Relaxed structures from a DFT study of Ge on N's site at the I2 stacking fault on (0001) in InN (P63mc)

They can include metastable forms and reference structures, such as a clean host or a free molecule. Learned potentials proposed many of the starting structures, and made any amorphous part.

A guest at one site (GeIn96N95, charge -1), relaxed in r2SCAN:
192
Lattice="10.6427 -6.1446 0 0 12.2892 0 -1.7738 -1.0241 22.9259" pbc="T T T"
In 3.776 -0.128 0.091
In 1.777 3.335 0.091
In 10.415 6.013 0.09
N 5.335 -3.082 2.171
N 8.874 -3.074 2.164
N 7.111 -0.006 2.172
N 5.317 3.07 2.164
N 8.856 3.062 2.171
N 7.08 6.139 2.171
N -0.002 6.162 2.171
N 3.55 6.162 2.172
N 1.774 9.223 2.164
N -0.062 -0.035 2.263
N 3.61 -0.035 2.262
N 1.774 3.144 2.262
In 1.773 1.024 2.759
In 8.836 -5.11 2.889
In 3.556 -2.081 2.889
In 7.1 -2.051 2.857
In 5.355 1.035 2.89
In 8.87 1.025 2.873
In -0.025 4.121 2.889
In 3.573 4.121 2.89
In 7.091 4.094 2.857
In 1.774 7.175 2.857
In 5.322 7.17 2.873
In -0.008 10.208 2.889
N 7.095 -2.048 5.029
N 1.774 1.025 4.968
N 8.87 1.025 5.04
N 7.096 4.098 5.029
N 1.774 7.169 5.029
N 5.322 7.169 5.04
N 8.855 -5.113 5.054
N 3.549 -2.064 5.054
N 5.336 1.032 5.054
N -0.013 4.106 5.054
N 3.561 4.105 5.054
N -0.001 10.226 5.054
In 5.328 -3.073 5.728
In 8.863 -3.068 5.733
In 0.009 0.006 5.682
In 3.539 0.005 5.682
In 7.1 -0.005 5.726
In 1.774 3.063 5.682
In 5.329 3.077 5.733
In 8.862 3.072 5.728
In 7.091 6.14 5.728
In 0.003 6.152 5.728
In 3.546 6.152 5.726
In 1.774 9.211 5.733
N 5.326 -3.072 7.892
N 8.869 -3.072 7.896
N 0.002 0.002 7.86
N 3.545 0.001 7.86
N 7.098 -0.003 7.889
N 1.773 3.07 7.86
N 5.323 3.074 7.896
N 8.865 3.074 7.892
N 0.002 6.149 7.892
N 3.546 6.149 7.889
N 7.094 6.141 7.893
N 1.774 9.217 7.896
In 8.875 -5.125 8.567
In 3.55 -2.041 8.568
In 7.098 -2.048 8.583
In 1.774 1.024 8.557
In 5.317 1.019 8.563
In 8.868 1.025 8.578
In 0.007 4.095 8.568
In 3.541 4.096 8.563
In 7.094 4.096 8.587
In 1.775 7.172 8.583
In 5.321 7.168 8.578
In -0.001 10.249 8.567
N 8.872 -5.123 10.74
N 3.551 -2.046 10.74
N 7.1 -2.047 10.749
N 1.773 1.024 10.732
N 5.32 1.019 10.734
N 8.866 1.027 10.745
N 0.003 4.099 10.74
N 3.542 4.098 10.734
N 1.777 7.173 10.749
N 5.322 7.166 10.745
N -0.001 10.246 10.74
N 7.092 4.095 10.755
In 7.096 -4.097 11.435
In 1.776 -1.022 11.438
In 5.326 -1.026 11.444
In 8.873 -1.02 11.444
In 0.002 2.05 11.438
In 3.548 2.049 11.428
In 7.088 2.044 11.444
In 1.774 5.126 11.444
In 5.313 5.117 11.444
In 8.868 5.121 11.445
In -0.001 8.195 11.435
In 3.553 8.196 11.444
N 7.09 -4.093 13.599
N 1.779 -1.025 13.61
N 5.33 -1.028 13.61
N 8.871 -1.014 13.61
N 7.085 2.043 13.61
N 0.001 2.054 13.61
N 3.554 2.052 13.593
N 1.774 5.131 13.61
N 5.311 5.116 13.61
N 8.864 5.118 13.616
N 0 8.187 13.599
N 3.556 8.191 13.61
In 5.323 -3.072 14.322
In 8.858 -3.065 14.294
In 0 0.001 14.3
In 3.561 0.008 14.293
In 7.096 -0.001 14.324
In 1.786 3.081 14.293
In 5.319 3.072 14.321
In 8.867 3.058 14.295
In 0.001 6.147 14.322
In 3.547 6.147 14.324
In 7.081 6.151 14.295
In 1.774 9.205 14.294
N 8.844 -3.056 16.448
N 3.574 0.015 16.447
N 8.867 3.043 16.448
N 1.799 3.089 16.447
N 7.068 6.159 16.448
N 1.775 9.189 16.448
N 5.323 -3.072 16.484
N 0 0.001 16.468
N 7.095 0 16.485
N 5.319 3.072 16.484
N 0 6.147 16.484
N 3.547 6.146 16.485
In 1.809 -1.043 17.089
In 0.001 2.089 17.089
In 8.834 5.101 17.088
In 7.099 -4.098 17.188
In 5.323 -1.025 17.186
In 8.87 -1.021 17.186
In 3.544 2.047 17.188
In 7.092 2.048 17.186
In 1.773 5.123 17.186
In 5.319 5.119 17.186
In 0 8.198 17.188
In 3.55 8.193 17.186
N 1.832 -1.057 19.224
N 0 2.116 19.224
N 8.81 5.087 19.223
N 5.325 -1.032 19.346
N 8.874 -1.016 19.347
N 7.086 2.049 19.347
N 1.769 5.129 19.346
N 5.317 5.113 19.347
N 3.557 8.194 19.347
N 7.113 -4.106 19.356
N 3.53 2.039 19.356
N 0 8.214 19.356
In -0.001 0 19.732
In 7.095 0 20.038
In 3.547 6.145 20.038
In 5.336 -3.08 20.052
In 8.892 -3.073 20.053
In 3.536 -0.018 20.053
In 1.751 3.072 20.053
In 5.307 3.065 20.052
In 8.858 3.093 20.053
In 7.107 6.126 20.053
In 0 6.162 20.052
In 1.784 9.238 20.053
N 5.359 -3.093 22.222
N 8.828 -2.964 22.218
Ge -0.002 0 22.197
N 3.666 -0.018 22.218
N 7.096 -0.001 22.198
N 8.794 2.98 22.218
N 5.284 3.051 22.222
N 1.817 3.184 22.218
N 3.547 6.147 22.198
N 6.977 6.127 22.218
N 0 6.188 22.222
N 1.847 9.128 22.218
In 7.139 -4.122 22.909
In 5.392 -1.058 22.922
In 8.865 -0.947 22.921
In 3.504 2.024 22.909
In 7.03 2.004 22.921
In 5.25 5.087 22.921
In 1.779 5.2 22.922
In 0 8.245 22.909
In 3.612 8.151 22.921
